Relaxed point defects in Ge2Ga2AsTe (R-3m)

Each is one defect in a periodic cell, named by the atoms that it adds and removes. Nearby atoms may have rearranged, and its site needn't be the most stable one. Unless it was free, the lattice is the bulk crystal's, which may come from another functional.

One Ge vacancy (As14Ga28Ge27Te14), relaxed in r2SCAN+rVV10:
83
Lattice="8.0539 6.9748 0 -10.0673 3.4874 0 4.0269 4.6499 21.4898" pbc="T T T"
Ge -6.044 3.429 1.344
Ge -2.038 3.482 1.288
Ge 1.963 3.518 1.345
Ge -3.975 7.004 1.342
Ge -0.001 6.975 1.302
Ge 4.043 6.957 1.288
Ge -2.006 10.486 1.287
Ga -6.039 5.813 1.852
Ge -4.02 2.289 2.118
Ge -0.036 2.336 2.119
Ge -1.989 5.8 2.115
Ge 2.012 5.841 2.114
Ge 6.069 5.838 2.12
Ge -0.024 9.284 2.117
Ga 0.064 2.256 4.586
Ga -2.066 5.738 4.585
Ga 2.098 5.804 4.585
Ga 5.947 5.785 4.585
Ga -0.044 9.378 4.586
Ga 4.045 9.387 4.585
As 4.017 4.396 5.155
As -7.838 4.766 5.162
As -4.244 4.779 5.156
As 0.019 4.64 5.302
As -2.035 8.119 5.304
As 6.036 8.135 5.335
As 2.004 8.159 5.303
Ga 4.017 4.64 7.531
Ga -4.035 4.653 7.532
Ga 0 11.62 7.536
Ga 0.008 4.632 7.698
Ga -2.039 8.131 7.7
Ga 6.036 8.134 7.724
Ga 2.015 8.154 7.698
Te -2.053 3.511 8.918
Te 2.037 3.462 8.89
Te 4.015 6.927 8.918
Te -4.068 6.957 8.89
Te -0.005 6.972 8.939
Te -1.98 10.475 8.922
Te 2.014 10.495 8.891
Te 0.006 4.651 12.566
Te 4.032 4.652 12.565
Te -2.011 8.138 12.559
Te 2.019 8.141 12.565
Te 6.044 8.141 12.558
Te 0.009 11.628 12.558
Te 4.032 11.629 12.566
Ga 2.02 3.487 13.826
Ga -4.022 6.978 13.828
Ga 0.003 6.978 13.824
Ga 4.033 6.977 13.825
Ga -2.007 10.465 13.815
Ga 2.018 10.466 13.827
Ga 6.044 10.464 13.826
As -4.025 6.98 16.225
As 0.002 6.981 16.222
As 4.034 6.975 16.222
As -2.011 10.464 16.21
As 2.014 10.462 16.224
As 6.046 10.463 16.224
As 10.067 10.461 16.223
Ga -2.011 5.813 17.067
Ga 2.016 5.814 17.06
Ga -4.017 9.306 17.075
Ga -0.004 9.305 17.075
Ga 4.029 9.302 17.067
Ga 8.056 9.293 17.075
Ga 2.017 12.789 17.068
Ge 2.015 5.813 19.512
Ge -4.018 9.305 19.524
Ge -0.006 9.306 19.524
Ge 4.031 9.298 19.522
Ge 8.055 9.292 19.524
Ge 2.012 12.787 19.521
Ge 6.043 12.791 19.522
Ge 4.032 4.655 20.322
Ge 2.01 8.139 20.321
Ge 4.029 11.625 20.328
Ge 8.058 11.621 20.321
Ge -2.012 8.137 20.362
Ge 6.041 8.139 20.363
Ge 0.004 11.627 20.363
